Relaxed structures: Fm-3m ZrN(100) on C2/m Lu2Si2O7(010)

6 cells of ZrN(100) on 2 of Lu2Si2O7(010), with [03-1] along [101]; the film is strained by +1.5% and −3.6% in the plane and +0.5% along its normal. The learned potential PET-MAD placed the film on the substrate, for up to three pairs of terminations. DFT then relaxed up to 6 Å on each side of the interface, with the rest of the substrate held and the rest of the film rigid, and the same atoms of each slab alone.

The interface (20 Lu, 36 N, 70 O, 20 Si and 36 Zr atoms), relaxed in r2SCAN+rVV10:
182
Lattice="3.2907 6.5516 0 -6.1081 6.5516 0 0 0 48" pbc="T T F"
O 0.819 1.763 6.806
Lu -0.708 3.27 6.801
O -2.22 4.79 6.805
O -0.59 8.315 6.806
Lu -2.116 9.822 6.801
O -3.628 11.341 6.805
Si -3.011 5.116 8.164
Si 1.688 5.116 8.164
O -3.758 6.55 8.189
O 0.942 6.55 8.189
Si -4.504 7.983 8.167
Si 0.195 7.983 8.167
O -1.823 2.465 8.332
O 0.416 4.083 8.327
O -3.231 9.016 8.332
O -0.993 10.634 8.327
O 0.686 1.53 9.533
O -2.095 5.016 9.534
O -0.722 8.082 9.533
O -3.503 11.568 9.534
Lu -0.701 3.276 10.015
Lu -2.11 9.828 10.015
Lu -1.41 6.551 10.921
Lu 3.289 6.551 10.921
O -1.407 1.712 11.339
O -0.002 4.839 11.339
O -2.816 8.264 11.339
O -1.411 11.391 11.339
O -3.054 3.276 12.674
O 1.645 3.276 12.674
Si -3.782 4.728 12.674
Si 0.917 4.728 12.674
O -2.574 5.811 12.674
O 2.125 5.811 12.674
O -4.942 7.293 12.674
O -0.243 7.293 12.674
Si -3.735 8.375 12.674
Si 0.964 8.375 12.674
O -1.399 1.722 14.013
O -0.01 4.83 14.013
O -2.808 8.273 14.013
O -1.418 11.382 14.013
Lu 0 0 14.358
Lu -1.409 6.552 14.358
Lu -0.704 3.276 15.358
Lu -2.113 9.827 15.358
O 0.695 1.554 15.702
O -2.103 4.997 15.702
O -0.714 8.106 15.702
O -3.512 11.549 15.702
O -1.87 2.535 17.041
O 0.461 4.017 17.041
Si -3.031 5.099 17.041
Si 1.669 5.099 17.041
O -3.758 6.552 17.041
O 0.941 6.552 17.041
Si -4.486 8.004 17.041
Si 0.213 8.004 17.041
O -3.279 9.086 17.041
O -0.948 10.568 17.041
O 0.695 1.554 18.381
O -2.103 4.997 18.381
O -0.714 8.106 18.381
O -3.512 11.549 18.381
Lu -0.704 3.276 18.725
Lu -2.113 9.827 18.725
Lu 0 0 19.725
Lu -1.409 6.552 19.725
O -1.399 1.722 20.07
O -0.01 4.83 20.07
O -2.808 8.273 20.07
O -1.418 11.382 20.07
O -3.054 3.276 21.409
O 1.645 3.276 21.409
Si -3.782 4.728 21.409
Si 0.917 4.728 21.409
O -2.574 5.811 21.409
O 2.125 5.811 21.409
O -4.942 7.293 21.409
O -0.243 7.293 21.409
Si -3.735 8.375 21.409
Si 0.964 8.375 21.409
O -1.373 1.739 22.736
O -0.002 4.878 22.736
O -2.815 8.225 22.736
O -1.444 11.364 22.736
Lu 0 0 23.135
Lu -1.409 6.551 23.106
Lu -0.586 3.316 24.048
Lu -2.231 9.786 24.048
O 0.693 1.621 24.496
O -3.51 11.481 24.496
O -2.013 5.14 24.61
O -0.804 7.962 24.61
O -1.864 2.546 25.479
O -0.953 10.556 25.479
Si -3.155 5.166 25.764
O -4.002 6.527 25.837
O 1.186 6.576 25.837
Si 0.339 7.936 25.763
O 0.462 4.126 25.9
Si 1.803 5.076 25.937
Si -4.619 8.026 25.937
O -3.279 8.976 25.899
O 0.499 1.687 27.22
Lu -1.003 3.302 27.232
Lu -1.813 9.799 27.231
O -3.315 11.414 27.221
O -2.635 4.784 27.265
O -0.181 8.318 27.265
N -1.454 3.243 29.442
N -1.362 9.858 29.441
Zr -2.973 4.964 29.519
Zr 0.158 8.137 29.519
Zr 0.106 1.576 29.571
N -4.518 6.516 29.563
N -1.408 6.55 29.597
N 1.702 6.584 29.562
N -4.462 9.826 29.609
Zr -2.922 11.525 29.571
Zr 0.168 4.953 29.737
Zr -2.983 8.148 29.737
N 0.052 1.641 31.829
Zr -1.497 3.263 31.815
N -3.006 4.918 31.813
N 0.191 8.183 31.813
Zr -1.318 9.838 31.815
N -2.867 11.46 31.829
N 0.119 4.907 31.879
Zr -4.545 6.524 31.89
Zr -1.408 6.55 31.915
Zr 1.729 6.576 31.89
N -2.934 8.194 31.879
Zr -4.462 9.826 31.904
Zr 0.041 1.637 34.16
N -1.486 3.275 34.16
Zr -3.013 4.913 34.16
Zr 0.12 4.913 34.16
N -4.54 6.551 34.16
N -1.407 6.551 34.16
N 1.726 6.551 34.16
Zr -2.934 8.188 34.16
Zr 0.199 8.188 34.16
N -4.461 9.826 34.16
N -1.328 9.826 34.16
Zr -2.855 11.464 34.16
N 0.041 1.637 36.462
Zr -1.486 3.275 36.462
N -3.013 4.913 36.462
N 0.12 4.913 36.462
Zr -4.54 6.551 36.462
Zr -1.407 6.551 36.462
Zr 1.726 6.551 36.462
N -2.934 8.188 36.462
N 0.199 8.188 36.462
Zr -4.461 9.826 36.462
Zr -1.328 9.826 36.462
N -2.855 11.464 36.462
Zr 0.041 1.636 38.745
Zr -3.013 4.912 38.745
Zr 0.12 4.912 38.745
Zr -2.934 8.187 38.745
Zr 0.199 8.187 38.745
Zr -2.856 11.463 38.745
N -1.484 3.274 38.778
N -1.405 6.55 38.778
N 1.728 6.55 38.778
N -4.538 6.55 38.778
N -4.459 9.826 38.778
N -1.326 9.826 38.778
Zr -1.484 3.275 40.94
Zr -4.538 6.551 40.94
Zr -1.405 6.551 40.94
Zr 1.728 6.551 40.94
Zr -4.459 9.827 40.94
Zr -1.326 9.827 40.94
N 0.046 1.638 41.147
N -3.009 4.914 41.147
N 0.124 4.914 41.147
N -2.93 8.19 41.147
N 0.203 8.19 41.147
N -2.851 11.466 41.147

The strained slab of Fm-3m ZrN(100) alone (36 N and 36 Zr atoms), relaxed in r2SCAN+rVV10:
72
Lattice="3.2907 6.5516 0 -6.1081 6.5516 0 0 0 25.6" pbc="T T F"
N -1.487 3.274 7.005
N -4.541 6.55 7.006
N -1.408 6.55 7.005
N 1.725 6.55 7.005
N -4.462 9.825 7.006
N -1.329 9.825 7.005
Zr 0.04 1.636 7.163
Zr -3.014 4.912 7.163
Zr 0.119 4.912 7.163
Zr -2.935 8.188 7.163
Zr 0.198 8.188 7.163
Zr -2.856 11.463 7.163
N 0.04 1.636 9.322
N -3.014 4.912 9.322
N 0.119 4.912 9.322
N -2.935 8.188 9.322
N 0.198 8.188 9.322
N -2.856 11.463 9.322
Zr -1.487 3.274 9.386
Zr -4.541 6.55 9.386
Zr -1.408 6.55 9.386
Zr 1.725 6.55 9.386
Zr -4.462 9.825 9.386
Zr -1.329 9.825 9.386
Zr 0.04 1.636 11.649
N -1.487 3.274 11.649
Zr -3.014 4.912 11.649
Zr 0.119 4.912 11.649
N -4.541 6.55 11.649
N -1.408 6.55 11.649
N 1.725 6.55 11.649
Zr -2.935 8.188 11.649
Zr 0.198 8.188 11.649
N -4.462 9.826 11.649
N -1.329 9.826 11.649
Zr -2.856 11.463 11.649
N 0.04 1.636 13.951
Zr -1.487 3.274 13.951
N -3.014 4.912 13.951
N 0.119 4.912 13.951
Zr -4.541 6.55 13.951
Zr -1.408 6.55 13.951
Zr 1.725 6.55 13.951
N -2.935 8.188 13.951
N 0.198 8.188 13.951
Zr -4.462 9.826 13.951
Zr -1.329 9.826 13.951
N -2.856 11.463 13.951
Zr 0.04 1.635 16.234
Zr -3.014 4.911 16.234
Zr 0.119 4.911 16.234
Zr -2.935 8.187 16.234
Zr 0.198 8.187 16.234
Zr -2.856 11.462 16.234
N -1.485 3.273 16.268
N -4.539 6.549 16.268
N -1.406 6.549 16.268
N 1.727 6.549 16.268
N -4.46 9.825 16.268
N -1.327 9.825 16.268
Zr -1.485 3.275 18.429
Zr -4.539 6.55 18.429
Zr -1.406 6.55 18.429
Zr 1.727 6.55 18.429
Zr -4.46 9.826 18.429
Zr -1.327 9.826 18.429
N 0.045 1.637 18.636
N -3.009 4.913 18.636
N 0.124 4.913 18.636
N -2.93 8.189 18.636
N 0.202 8.189 18.636
N -2.852 11.465 18.636
